Relaxed structures: Fm-3m HfO2(111) on Pbam Pb3O4(110)

4 cells of HfO2(111) on 1 of Pb3O4(110), with [10-1] along [001]; the film is strained by −2.8% and −3.5% in the plane and +4.0% along its normal. The learned potential PET-MAD placed the film on the substrate, for up to three pairs of terminations. DFT then relaxed up to 6 Å on each side of the interface, with the rest of the substrate held and the rest of the film rigid, and the same atoms of each slab alone.

The interface (28 Hf, 88 O and 24 Pb atoms), relaxed in r2SCAN+rVV10:
140
Lattice="3.439 0 0 0 12.0012 0 0 0 56" pbc="T T F"
O 3.436 10.559 6.587
Pb 1.721 3.037 6.724
Pb 1.718 9.082 6.804
O 1.721 5.42 7.081
O 1.72 1.005 8.052
O 0.003 3.388 8.181
Pb 0.001 5.602 8.421
Pb 3.438 11.629 8.412
O 0 7.763 8.693
O 1.717 10.24 8.839
O 1.72 5.706 9.873
Pb 1.72 2.165 10.201
Pb 1.719 8.104 10.248
O 0.001 0.591 10.348
O 0 6.723 12.147
Pb 1.72 11.207 12.265
Pb 1.72 5.146 12.352
O 1.72 1.618 12.646
O 1.72 9.086 13.657
O 0 11.577 13.811
Pb 0 1.723 14.064
Pb 0 7.724 14.064
O 0 3.872 14.316
O 1.72 6.362 14.47
O 1.72 1.829 15.481
Pb 1.72 10.302 15.775
Pb 1.72 4.242 15.862
O 0 8.726 15.981
O 0 2.861 17.753
Pb 1.72 7.345 17.872
Pb 1.72 1.284 17.959
O 1.72 9.757 18.253
O 1.72 5.224 19.264
O 0 7.715 19.418
Pb 0 3.862 19.67
Pb 0 9.863 19.67
O 0 0.009 19.923
O 1.72 2.5 20.077
O 1.72 9.968 21.088
Pb 1.72 6.44 21.382
Pb 1.72 0.38 21.469
O 0 4.864 21.587
Pb 1.72 3.478 23.41
O 0 11.055 23.493
Pb 1.719 9.489 23.585
O 1.72 5.803 23.785
O 1.717 1.304 25.046
O 0 3.798 24.962
Pb 0.001 5.967 25.234
O 0.002 8.127 25.427
Pb 3.437 11.966 25.49
O 1.717 10.629 25.798
O 1.721 6.058 26.582
Pb 1.719 2.781 26.874
Pb 1.721 8.458 26.981
O 3.437 1.019 27.471
O 1.716 2.22 29.181
O 3.435 10.599 29.324
Hf 3.435 0.85 29.578
O 3.435 4.827 29.626
O 1.715 7.822 29.565
Hf 1.715 9.935 30.363
O 1.715 0.057 30.495
Hf 1.715 3.842 30.451
Hf 3.435 6.84 30.499
O 3.435 2.616 31.102
O 1.715 5.866 31.228
O 3.435 8.834 31.225
O 1.715 10.104 32.474
O 1.716 3.828 32.558
O 3.435 6.822 32.667
O 3.435 0.689 32.752
Hf 3.435 2.728 33.271
Hf 1.715 5.809 33.441
Hf 3.435 8.89 33.354
Hf 1.715 11.873 33.57
O 1.715 7.946 34.102
O 1.715 1.89 34.186
O 3.435 4.786 34.184
O 3.435 10.747 34.302
O 3.435 2.839 35.694
O 1.715 5.839 35.694
O 3.435 8.84 35.694
O 1.715 11.84 35.694
Hf 1.716 1.837 36.477
Hf 3.435 4.837 36.477
Hf 1.716 7.837 36.477
Hf 3.435 10.838 36.477
O 3.435 0.835 37.257
O 1.715 3.835 37.257
O 3.435 6.835 37.257
O 1.715 9.835 37.257
O 1.715 1.839 38.719
O 3.435 4.839 38.719
O 1.715 7.84 38.719
O 3.435 10.84 38.719
Hf 3.435 0.837 39.503
Hf 1.716 3.837 39.503
Hf 3.435 6.837 39.503
Hf 1.716 9.837 39.503
O 3.435 2.835 40.283
O 1.715 5.835 40.283
O 3.435 8.835 40.283
O 1.715 11.836 40.283
O 3.435 0.839 41.745
O 1.715 3.839 41.745
O 3.435 6.839 41.745
O 1.715 9.84 41.745
Hf 3.435 2.837 42.528
Hf 1.716 5.837 42.528
Hf 3.435 8.837 42.528
Hf 1.716 11.838 42.528
O 1.715 1.835 43.308
O 3.435 4.835 43.308
O 1.715 7.835 43.308
O 3.435 10.836 43.308
O 3.435 2.847 44.78
O 1.715 5.848 44.78
O 3.435 8.848 44.78
O 1.715 11.848 44.78
Hf 1.714 1.846 45.564
Hf 3.433 4.847 45.564
Hf 1.714 7.847 45.564
Hf 3.433 10.847 45.564
O 3.435 0.844 46.35
O 1.716 3.844 46.35
O 3.435 6.845 46.35
O 1.716 9.845 46.35
O 1.716 1.856 47.769
O 3.435 4.856 47.769
O 1.716 7.856 47.769
O 3.435 10.857 47.769
Hf 3.433 0.85 48.55
Hf 1.714 3.85 48.55
Hf 3.433 6.851 48.55
Hf 1.714 9.851 48.55
O 3.436 2.855 49.408
O 1.716 5.855 49.408
O 3.436 8.855 49.408
O 1.716 11.855 49.408

The slab of Pbam Pb3O4(110) alone (32 O and 24 Pb atoms), relaxed in r2SCAN+rVV10:
56
Lattice="3.439 0 0 0 12.0012 0 0 0 33.6" pbc="T T F"
O 3.436 10.559 6.52
Pb 1.721 3.037 6.656
Pb 1.718 9.082 6.737
O 1.721 5.42 7.014
O 1.72 1.005 7.985
O 0.003 3.388 8.113
Pb 3.438 11.629 8.345
Pb 0.001 5.602 8.353
O 0 7.763 8.626
O 1.717 10.24 8.772
O 1.72 5.706 9.806
Pb 1.72 2.165 10.134
Pb 1.719 8.104 10.181
O 0.001 0.591 10.28
O 0 6.723 12.079
Pb 1.72 11.207 12.198
Pb 1.72 5.146 12.285
O 1.72 1.618 12.579
O 1.72 9.086 13.59
O 0 11.577 13.744
Pb 0 1.723 13.996
Pb 0 7.724 13.996
O 0 3.872 14.249
O 1.72 6.362 14.403
O 1.72 1.829 15.414
Pb 1.72 10.302 15.708
Pb 1.72 4.242 15.795
O 0 8.726 15.913
O 0 2.861 17.686
Pb 1.72 7.345 17.804
Pb 1.72 1.284 17.891
O 1.72 9.757 18.185
O 1.72 5.224 19.196
O 0 7.715 19.351
Pb 0 3.862 19.603
Pb 0 9.863 19.603
O 0 0.009 19.855
O 1.72 2.5 20.01
O 1.72 9.968 21.021
Pb 1.72 6.44 21.315
Pb 1.72 0.38 21.402
O 0 4.864 21.52
O 0 10.988 23.316
Pb 1.719 3.497 23.406
Pb 1.72 9.421 23.478
O 1.719 5.873 23.788
O 1.721 1.341 24.822
O 3.438 3.823 24.967
Pb 3.438 5.978 25.241
Pb 0.001 11.953 25.247
O 3.438 8.181 25.485
O 1.72 10.576 25.609
O 1.719 6.163 26.582
Pb 1.721 2.491 26.846
Pb 1.719 8.526 26.941
O 0.001 1.012 27.073

The strained slab of Fm-3m HfO2(111) alone (28 Hf and 56 O atoms), relaxed in r2SCAN+rVV10:
84
Lattice="3.439 0 0 0 12.0012 0 0 0 33.6" pbc="T T F"
O 1.714 1.826 6.887
O 3.434 4.826 6.887
O 1.714 7.826 6.887
O 3.434 10.827 6.887
Hf 3.433 0.832 7.74
Hf 1.714 3.832 7.74
Hf 3.433 6.832 7.74
Hf 1.714 9.833 7.74
O 3.434 2.826 8.524
O 1.714 5.826 8.524
O 3.434 8.826 8.524
O 1.714 11.827 8.524
O 3.433 0.838 9.944
O 1.714 3.839 9.944
O 3.433 6.839 9.944
O 1.714 9.839 9.944
Hf 3.433 2.836 10.734
Hf 1.714 5.837 10.734
Hf 3.433 8.837 10.734
Hf 1.714 11.837 10.734
O 1.714 1.835 11.521
O 3.433 4.835 11.521
O 1.714 7.836 11.521
O 3.433 10.836 11.521
O 3.433 2.848 12.993
O 1.713 5.848 12.993
O 3.433 8.848 12.993
O 1.713 11.849 12.993
Hf 1.714 1.845 13.776
Hf 3.433 4.846 13.776
Hf 1.714 7.846 13.776
Hf 3.433 10.846 13.776
O 3.433 0.843 14.557
O 1.714 3.844 14.557
O 3.433 6.844 14.557
O 1.714 9.844 14.557
O 1.713 1.848 16.019
O 3.433 4.848 16.019
O 1.713 7.848 16.019
O 3.433 10.849 16.019
Hf 3.433 0.845 16.802
Hf 1.714 3.846 16.802
Hf 3.433 6.846 16.802
Hf 1.714 9.846 16.802
O 3.433 2.844 17.582
O 1.714 5.844 17.582
O 3.433 8.844 17.582
O 1.714 11.844 17.582
O 3.433 0.848 19.044
O 1.713 3.848 19.044
O 3.433 6.848 19.044
O 1.713 9.849 19.044
Hf 3.433 2.845 19.828
Hf 1.714 5.846 19.828
Hf 3.433 8.846 19.828
Hf 1.714 11.846 19.828
O 1.714 1.843 20.608
O 3.433 4.844 20.608
O 1.714 7.844 20.608
O 3.433 10.844 20.608
O 3.433 2.856 22.08
O 1.714 5.856 22.08
O 3.433 8.857 22.08
O 1.714 11.857 22.08
Hf 1.712 1.855 22.863
Hf 3.432 4.856 22.863
Hf 1.712 7.856 22.863
Hf 3.432 10.856 22.863
O 3.434 0.853 23.65
O 1.714 3.853 23.65
O 3.434 6.853 23.65
O 1.714 9.854 23.65
O 1.714 1.864 25.069
O 3.433 4.865 25.069
O 1.714 7.865 25.069
O 3.433 10.865 25.069
Hf 3.431 0.859 25.85
Hf 1.712 3.859 25.85
Hf 3.431 6.859 25.85
Hf 1.712 9.86 25.85
O 3.434 2.863 26.707
O 1.714 5.864 26.707
O 3.434 8.864 26.707
O 1.714 11.864 26.707
